Relaxed structures: amorphous Hf78Al17Ti5 oxide

A learned potential made each cell by melting and quenching, and DFT then relaxed it at 0 K.

A cell of the glass, with its volume free (Al6Hf27O67Ti2), relaxed in r2SCAN+rVV10:
102
Lattice="10.5345 0 0 0 10.5345 0 0 0 10.5345" pbc="T T T"
O 5.255 4.888 0
O 2.2 7.224 0.127
O 0.333 8.888 0.228
O 0.13 2.099 0.277
O 2.74 10.279 0.336
Ti 9.116 9.5 0.534
O 6.826 1.966 0.557
O 3.868 2.248 0.638
O 5.092 7.648 0.604
Hf 8.468 5.488 0.822
O 7.255 9.323 0.986
Hf 3.764 6.093 1.116
Hf 5.481 3.376 1.298
O 5.117 0.08 1.385
O 8.902 0.699 1.409
O 10.292 6.022 1.5
Hf 0.873 7.693 1.872
O 1.528 3.318 1.978
O 7.132 4.435 1.954
Hf 7.018 0.684 2.202
O 9.45 3.752 2.188
Hf 10.384 1.867 2.309
Hf 6.169 8.16 2.333
O 9.675 8.828 2.269
Hf 3.25 10.424 2.281
O 4.309 4.494 2.428
O 2.17 6.057 2.386
O 7.767 7.013 2.437
O 1.331 0.62 2.771
O 2.487 8.636 2.788
Hf 0.64 4.802 2.999
O 4.722 6.805 2.973
O 5.956 2.266 3.127
O 8.507 1.699 3.547
O 7.219 9.699 3.538
O 4.763 9.338 3.701
O 3.404 1.324 3.753
Hf 8.042 3.866 3.835
O 0.223 7.108 3.821
Al 4.916 5.215 3.977
Hf 8.903 8.095 4.009
O 0.294 2.564 4.213
Al 1.786 1.574 4.421
Al 4.731 2.183 4.402
O 9.53 5.047 4.491
Hf 3.525 7.858 4.456
O 6.598 5.099 4.564
O 4.24 3.779 4.88
O 1.65 5.144 4.878
O 9.602 9.792 4.873
O 6.963 7.748 4.953
Hf 9.391 1.309 5.444
Al 0.179 6.128 5.407
O 4.403 6.258 5.399
Hf 6.184 9.641 5.36
O 1.046 0.489 5.571
O 5.327 1.176 5.704
O 7.914 2.903 5.703
O 2.024 8.345 5.733
Al 2.815 4.234 5.846
O 2.343 2.514 6.007
O 9.704 7.581 6.002
O 4.555 8.771 6.131
O 7.547 0.334 6.274
Ti 0.387 9.26 6.328
Hf 6.4 6.273 6.394
O 10.211 2.614 6.876
Hf 6.453 2.293 7.015
O 5.944 4.256 7.065
O 0.321 5.578 7.103
O 9.953 0.181 7.224
O 8.189 5.595 7.237
Al 3.236 8.772 7.254
Hf 1.339 1.52 7.437
O 7.203 8.26 7.431
O 3.035 4.759 7.524
O 1.97 10.032 7.631
Hf 9.582 4.183 7.952
Hf 9.143 7.217 8.117
O 0.205 8.441 8.095
O 5.389 6.513 8.232
O 2.553 7.405 8.164
Hf 8.113 10.263 8.171
O 7.947 1.915 8.34
Hf 4.711 4.529 8.62
O 5.131 2.421 8.664
Hf 1.601 5.765 8.806
O 0.877 3.674 8.865
O 4.031 9.326 8.87
O 2.608 1.598 9.026
O 6.299 10.31 9.111
O 10.137 6.004 9.382
Hf 6.226 8.055 9.427
O 8.425 8.645 9.443
Hf 1.904 8.944 9.521
O 9.354 0.27 9.656
Hf 4.477 0.651 9.84
O 8.661 4.012 9.827
O 7.479 6.569 10.024
O 2.841 4.767 10.157
Hf 8.66 2.06 10.256
Hf 1.972 2.901 10.51

A cell of the glass, with its volume free (Al6Hf27O65Ti), relaxed in r2SCAN+rVV10:
99
Lattice="10.6897 0 0 0 10.6897 0 0 0 10.6897" pbc="T T T"
O 5.866 2.919 0.138
O 9.877 7.575 0.073
O 0.488 4.49 0.199
O 1.919 6.616 0.438
O 2.302 0.069 0.655
O 3.283 2.557 0.726
O 6.161 10.385 0.895
Hf 4.709 4.208 1.232
Hf 7.17 1.579 1.281
Hf 1.374 1.859 1.27
O 4.857 6.566 1.342
Hf 9.784 9.448 1.28
Hf 0.256 6.246 1.41
Hf 4.144 0.523 1.498
O 8.796 5.768 1.465
O 8.742 0.419 1.658
Hf 6.014 8.426 1.771
O 8.394 3.08 2.063
O 8.076 8.51 2.22
O 0.381 0.324 2.315
O 0.33 8.186 2.285
O 5.359 1.865 2.428
O 6.152 4.705 2.629
Al 7.916 4.702 2.563
O 4.555 9.607 2.722
O 3.466 4.433 2.851
O 2.726 1.25 2.978
O 0.64 2.827 2.965
Hf 9.517 1.602 3.223
O 0.55 5.841 3.469
O 7.515 1.232 3.63
Hf 4.655 5.997 3.641
O 3.157 7.31 3.576
O 6.101 7.457 3.55
Al 1.35 0.353 3.981
O 8.51 5.543 4.006
Hf 2.514 3.048 4.106
Al 3.749 8.907 4.111
Hf 8.102 7.598 4.201
Hf 1.115 7.704 4.215
O 2.122 9.53 4.277
Ti 5.888 1.574 4.408
O 10.31 0.264 4.586
O 4.328 2.74 4.924
O 9.392 2.944 4.9
O 9.933 8.243 4.853
Hf 10.248 4.743 4.976
O 7.703 9.426 5.046
O 5.524 0.145 5.363
O 1.857 1.438 5.359
O 1.378 3.938 5.546
O 4.657 5.473 5.495
O 6.707 2.848 5.602
Al 9.307 9.967 5.648
O 4.449 8.48 5.666
O 7.199 7.268 6.04
O 1.816 7.387 6.035
Al 8.302 2.446 6.194
O 8.512 0.754 6.413
Hf 6.238 9.153 6.433
Hf 5.138 3.843 6.504
O 9.381 5.386 6.538
Hf 1.592 2.405 7.119
Al 7.91 6.121 7.16
Hf 3.191 8.035 7.261
O 9.732 9.52 7.318
O 3.397 3.425 7.52
O 6.682 4.882 7.548
O 8.529 2.831 7.901
O 10.645 1.589 7.998
O 4.128 9.876 7.992
O 7.065 10.124 8.116
O 5.628 2.567 8.189
O 5.493 7.887 8.242
Hf 8.921 0.534 8.415
O 1.017 3.898 8.403
O 1.641 8.949 8.429
O 3.333 6.504 8.501
O 8.504 7.15 8.503
O 0.535 6.529 8.551
O 2.456 1.398 8.726
Hf 10.321 8.233 8.729
Hf 7.056 3.573 9.197
Hf 3.999 2.581 9.347
Hf 10.164 3.245 9.431
Hf 1.815 5.467 9.495
Hf 5.707 9.674 9.496
Hf 2.741 10.226 9.452
O 8.732 4.648 9.704
Hf 4.794 6.759 9.911
O 9.749 9.921 9.932
O 7.951 1.71 10.001
O 4.531 0.665 10.064
O 3.838 4.655 10.095
O 6.343 5.386 10.185
Hf 8.111 6.46 10.37
O 4.101 8.729 10.447
O 6.643 7.988 10.547
O 10.644 1.832 10.687

A cell of the glass, with its volume free (Al6Hf27O67Ti2), relaxed in r2SCAN+rVV10:
102
Lattice="10.7642 0 0 0 10.7642 0 0 0 10.7642" pbc="T T T"
Al 8.723 4.845 0.403
O 9.918 8.957 0.429
Hf 6.44 0.155 0.508
O 4.618 0.952 0.561
O 7.337 1.995 0.598
O 10.661 1.255 0.811
Al 4.171 7.884 0.8
O 7.417 7.202 1.145
O 2.339 0.223 1.218
O 5.136 9.295 1.507
O 1.179 7.679 1.736
O 4.017 6.496 1.787
O 7.84 9.992 1.826
Hf 1.492 1.986 2.021
Hf 9.759 10.677 2.046
O 8.442 4.494 2.1
O 1.091 3.825 2.407
Hf 3.987 0.037 2.543
Hf 7.104 2.808 2.477
Ti 6.998 8.384 2.608
O 5.971 1.094 2.79
O 8.745 1.519 2.853
O 5.858 4.304 2.939
O 3.285 1.898 3.219
Al 0.62 7.861 3.342
O 2.485 9.671 3.333
O 0.341 1.05 3.488
Hf 4.644 5.83 3.497
O 10.62 6.23 3.481
O 10.185 9.238 3.495
O 8.273 7.502 3.579
O 5.644 7.617 3.565
Hf 8.787 5.565 3.793
O 2.767 5.547 4.133
Hf 1.007 4.68 4.175
O 7.046 9.529 4.244
O 4.688 10.313 4.461
O 7.37 2.63 4.623
O 9.857 3.909 4.596
Hf 9.692 1.888 4.712
Hf 6.522 0.672 4.773
Al 3.647 2.7 4.77
O 1.413 7.857 4.939
O 1.961 3.097 5.238
Hf 8.858 9.057 5.196
Hf 2.11 9.733 5.211
O 8.54 0.357 5.298
O 4.503 4.235 5.271
O 7.597 5.246 5.394
O 4.547 6.782 5.513
Hf 5.419 8.56 5.515
O 5.001 1.903 5.737
O 9.528 7.18 5.783
Hf 6.355 3.775 6.074
O 1.062 5.522 6.136
O 2.534 0.776 6.198
O 7.304 8.047 6.227
O 0.228 9.57 6.21
Hf 3.085 5.65 6.344
O 3.621 9.295 6.521
O 10.643 1.51 6.553
O 6.109 10.472 6.648
Hf 0.439 7.345 6.89
Hf 8.084 6.379 7.121
Hf 4.263 0.451 7.196
Hf 1.646 2.368 7.164
O 2.356 7.319 7.371
O 7.233 2.73 7.487
O 2.872 3.997 7.471
O 8.75 9.668 7.459
O 6.416 5.253 7.587
O 5.481 8.176 7.704
O 9.903 5.854 7.949
Hf 10.468 10.537 7.944
Hf 6.976 9.396 8.248
O 3.455 1.896 8.435
O 3.943 5.922 8.462
Hf 3.729 8.078 8.601
O 0.725 3.412 8.693
O 0.318 8.596 8.695
O 7.771 7.361 8.902
O 1.159 0.79 9.001
O 3.972 10.161 8.958
O 9.438 1.3 9.103
O 6.599 0.675 9.223
Hf 7.767 2.371 9.338
Al 10.614 4.939 9.29
Hf 2.828 4.253 9.463
Hf 5.73 5.635 9.487
O 1.38 5.708 9.866
Al 0.116 2.128 9.974
O 7.367 4.479 10.094
Hf 3.001 0.777 10.155
O 5.133 7.44 10.158
O 7.299 9.362 10.236
O 9.753 3.654 10.319
O 4.605 4.216 10.265
O 2.756 8.272 10.457
O 9.703 6.266 10.628
Hf 0.793 7.639 10.649
Ti 8.444 7.929 10.631
O 2.034 2.624 10.753

A cell of the glass, with its volume free (Al6Hf27O67Ti2), relaxed in r2SCAN+rVV10:
102
Lattice="10.6607 0 0 0 10.6607 0 0 0 10.6607" pbc="T T T"
O 1.341 0.409 0.023
O 5.343 7.733 0.008
O 2.921 8.79 0.237
O 8.088 8.173 0.269
O 9.738 5.885 0.52
Hf 7.923 10.213 0.479
Hf 2.699 1.92 0.737
O 8.375 3.728 0.685
Hf 0.989 5.291 0.718
Hf 4.667 9.692 0.746
O 0.247 8.694 0.814
Hf 9.744 2.217 0.996
O 5.099 4.741 1.064
O 2.277 3.872 1.338
O 2.832 6.327 1.439
O 9.571 0.213 1.528
Hf 6.986 4.904 1.504
O 6.236 0.261 1.612
Hf 9.479 7.532 1.7
Hf 1.011 10.2 1.918
O 1.045 1.714 2.017
O 3.186 0.091 2.085
O 4.2 2.511 2.069
O 0.454 6.349 2.433
O 4.722 8.652 2.517
Hf 3.824 4.589 2.558
O 7.955 6.364 2.63
O 7.868 9.059 2.665
Hf 5.812 1.7 2.832
O 9.757 2.904 2.92
O 7.029 3.252 2.857
Al 2.007 7.013 2.899
O 2.001 8.727 3.147
O 5.48 5.949 3.29
Hf 6.384 7.833 3.327
O 0.107 0.099 3.756
O 9.772 8.045 3.824
Ti 0.569 2.079 3.902
O 2.718 5.857 4.016
Hf 3.609 9.764 3.957
O 7.635 0.816 4.129
O 1.923 3.333 4.234
O 4.84 0.949 4.437
O 4.648 3.761 4.407
Hf 9.092 9.882 4.366
Hf 8.38 2.86 4.489
O 2.352 0.676 4.661
O 5.541 9.189 4.744
Hf 9.258 6.256 4.751
O 7.837 4.736 5.012
O 0.039 5.014 4.955
O 7.029 7.073 5.162
O 10.027 2.082 5.286
Al 1.782 5.011 5.319
Hf 5.818 5.236 5.268
Hf 3.379 2.352 5.39
O 2.745 9.019 5.765
Hf 6.354 0.499 5.86
O 6.962 2.457 5.874
O 7.73 9.522 6.095
O 4.602 6.822 6.238
O 10.155 9.859 6.201
Hf 1.395 10.548 6.374
O 9.658 7.074 6.457
O 1.694 1.918 6.63
O 2.906 4.109 6.561
O 1.702 6.413 6.568
Hf 6.024 8.228 6.586
Al 3.02 7.551 6.773
O 4.558 1.804 6.943
O 5.847 4.401 7.102
O 5.23 9.963 7.183
Al 6.786 2.944 7.63
Hf 9.082 8.694 7.677
O 7.084 1.041 7.813
O 0.039 4.597 8.024
Ti 0.336 6.435 7.974
O 2.326 10.567 8.104
Hf 4.134 3.837 8.218
O 7.122 7.839 8.193
O 0.411 8.454 8.232
Hf 0.94 2.807 8.274
O 10.352 1.363 8.366
O 8.33 3.209 8.408
O 3.127 8.015 8.479
Hf 5.137 0.695 8.722
Al 8.647 1.223 8.731
O 9.358 6.652 8.8
O 5.597 2.678 9.05
O 4.283 5.529 9.043
O 8.782 10.046 9.114
O 2.658 2.862 9.377
Hf 1.625 9.404 9.505
Hf 8.962 4.754 9.588
O 1.496 6.241 9.694
Al 6.908 7.373 9.891
O 6.14 10.059 9.938
O 7.208 5.665 10.206
Hf 3.544 6.895 10.175
O 3.991 0.693 10.357
O 8.278 1.434 10.446
O 0.097 3.508 10.377

A cell of the glass, with its volume free (Al6Hf27O67Ti2), relaxed in r2SCAN+rVV10:
102
Lattice="10.7459 0 0 0 10.7459 0 0 0 10.7459" pbc="T T T"
O 1.965 7.72 0.013
O 2.349 0.597 0.311
O 3.514 2.998 0.334
Hf 0.3 0.999 0.408
O 5.767 0.446 0.702
Hf 7.805 0.862 0.688
O 6.054 5.337 0.709
O 9.362 2.217 0.809
O 1.257 5.441 0.856
Hf 2.515 9.494 1.045
Hf 10.551 3.905 1.189
Al 9.724 9.029 1.208
Ti 2.812 6.356 1.323
O 0.545 9.857 1.387
O 8.698 4.924 1.638
O 4.725 7.243 1.75
O 0.944 2.343 1.924
O 8.352 9.927 1.969
O 3.567 4.907 2.327
O 7.211 1.691 2.435
Hf 2.804 3.008 2.369
O 9.542 7.706 2.466
O 2.435 7.761 2.497
O 3.636 10.083 2.566
Hf 5.508 0.529 2.723
Hf 5.603 5.545 2.844
O 4.122 1.864 3.064
O 0 4.868 3.055
Ti 9.129 5.981 3.15
O 7.2 6.72 3.06
O 5.962 9.282 3.053
Hf 4.175 8.356 3.48
O 6.257 3.925 3.561
Hf 7.855 8.647 3.603
O 1.836 2.949 4.169
Hf 7.558 2.656 4.312
O 9.56 2.084 4.394
O 8.767 4.618 4.537
O 4.479 6.414 4.457
O 6.403 0.909 4.649
O 0.971 0.143 4.756
Hf 0.034 3.785 4.837
O 8.926 7.167 4.902
O 8.893 9.92 4.958
Al 1.836 1.593 5.222
O 1.646 5.252 5.318
O 6.623 8.732 5.384
O 3.711 8.861 5.359
Al 10.044 0.648 5.469
Al 3.412 5.405 5.584
O 3.967 3.8 5.888
O 0.823 8.036 5.876
O 3.094 0.862 6.154
O 7.402 3.383 6.238
Hf 2.051 9.699 6.214
O 0.527 2.193 6.318
Hf 9.649 8.472 6.328
Hf 6.904 10.572 6.258
Hf 8.204 5.341 6.497
O 6.525 6.313 6.481
Hf 5.238 7.761 6.633
O 8.544 0.936 6.707
O 10.313 4.496 6.693
Hf 0.876 6.201 6.919
O 10.675 10.245 6.916
O 3.235 6.606 6.97
O 5.898 1.348 7.241
Hf 4.113 2.361 7.198
O 9.584 6.748 7.421
O 5.745 9.541 7.618
O 2.936 9.393 7.941
O 8.557 9.171 8.018
Hf 7.265 2.656 8.162
O 2.436 2.785 8.277
Hf 0.423 3.192 8.291
O 5.236 3.674 8.383
O 7.889 4.617 8.393
Hf 9.52 0.324 8.477
O 1.078 7.585 8.464
O 9.307 2.389 8.616
O 1.164 5.129 8.627
O 5.088 7.303 8.649
Hf 3.07 7.723 8.917
O 0.601 0.861 9.107
O 4.107 1.173 9.138
O 7.358 0.765 9.3
Hf 5.47 10.53 9.423
Al 8.228 8.27 9.507
Al 2.638 1.919 9.86
O 7.459 6.719 9.868
Hf 0.376 6.496 10.007
Hf 4.871 4.113 10.234
O 9.906 4.851 10.171
O 0.949 2.906 10.322
O 6.798 3.148 10.325
O 6.824 9.031 10.301
Hf 7.907 4.853 10.43
O 3.81 5.983 10.373
O 4.137 9.018 10.381
O 9.698 7.933 10.488
O 9.413 10.52 10.524
Hf 5.636 7.377 10.603

A cell of the glass, with its volume free (Al6Hf27O65Ti), relaxed in r2SCAN+rVV10:
99
Lattice="10.6656 0 0 0 10.6656 0 0 0 10.6656" pbc="T T T"
O 3.932 6.018 0.135
Hf 3.901 3.866 0.298
O 1.188 8.94 0.33
O 1.976 3.202 0.601
O 5.584 10.479 0.638
Hf 9.7 4.679 0.712
O 7.685 1.101 0.834
Hf 6.107 6.36 0.827
Hf 2.747 7.613 0.836
Al 5.977 1.512 0.9
Hf 7.532 9.628 0.909
O 0.404 0.684 1.179
O 9.859 7.668 1.189
O 5.749 4.454 1.309
O 8.091 5.665 1.302
Hf 9.376 1.514 1.816
O 0.572 5.281 1.805
O 4.634 7.712 1.767
O 7.189 7.827 2.022
Hf 0.31 9.334 2.066
O 9.054 10.105 2.293
O 3.67 3.745 2.367
Al 8.729 6.998 2.386
O 9.435 3.412 2.484
O 5.83 1.979 2.637
O 1.944 8.156 2.677
Hf 1.723 3.988 2.839
O 6.689 9.938 3.11
Hf 5.567 3.947 3.263
Hf 5.537 8.163 3.506
O 9.686 8.143 3.621
O 8.797 5.826 3.742
O 5.722 5.968 3.734
O 4.165 9.835 3.652
O 0.994 2.363 3.802
O 1.009 10.281 3.812
O 9.047 1.286 3.925
Hf 5.481 0.593 4.042
O 2.499 5.426 3.952
Hf 8.512 9.851 4.398
Hf 9.285 3.272 4.501
Hf 2.465 8.969 4.502
O 7.348 3.847 4.564
Ti 10.351 6.527 4.649
O 4.334 3.539 4.828
O 0.172 4.671 4.868
O 4.043 7.663 4.892
O 7.121 7.982 4.884
Hf 0.866 1.041 5.33
Hf 3.866 5.685 5.323
Hf 7.328 5.973 5.292
O 1.069 7.689 5.321
O 6.947 0.215 5.389
O 4.545 0.898 5.786
O 9.273 6.708 6.002
O 9.718 10.14 6.001
O 10.23 2.31 6.173
Al 3.994 2.525 6.235
O 5.641 5.198 6.219
O 2.159 10.244 6.198
O 2.216 2.428 6.31
Hf 0.925 4.057 6.868
O 2.776 5.137 6.908
Al 1.001 7.692 7.068
Hf 6.155 0.617 7.222
O 9.462 4.284 7.173
O 5.397 2.593 7.374
O 7.539 5.906 7.403
O 0.508 6.099 7.542
O 2.685 7.862 7.465
O 7.159 9.472 7.738
O 8.013 1.14 7.79
Al 9.358 5.962 7.823
O 5.017 7.02 7.998
Hf 9.199 10.021 8.057
Hf 6.07 4.458 8.162
O 0.541 8.986 8.238
Hf 2.678 9.824 8.167
Hf 9.223 2.657 8.42
Hf 6.864 7.578 8.419
O 9.03 7.746 8.363
O 4.734 10.278 8.369
O 0.717 3.237 8.654
Hf 3.299 6.292 8.691
O 10.293 0.871 8.83
O 4.177 4.432 8.949
O 7.546 3.482 8.994
O 2.383 0.673 9.335
O 9.73 5.74 9.675
O 6.583 5.895 9.68
Hf 10.482 7.718 9.933
O 3.505 8.67 9.93
O 1.659 6.701 9.958
Al 4.992 9.545 9.974
Hf 1.012 1.777 10.138
O 6.342 8.387 10.243
O 8.932 9.509 10.15
O 4.946 2.315 10.5
O 9.722 2.759 10.648
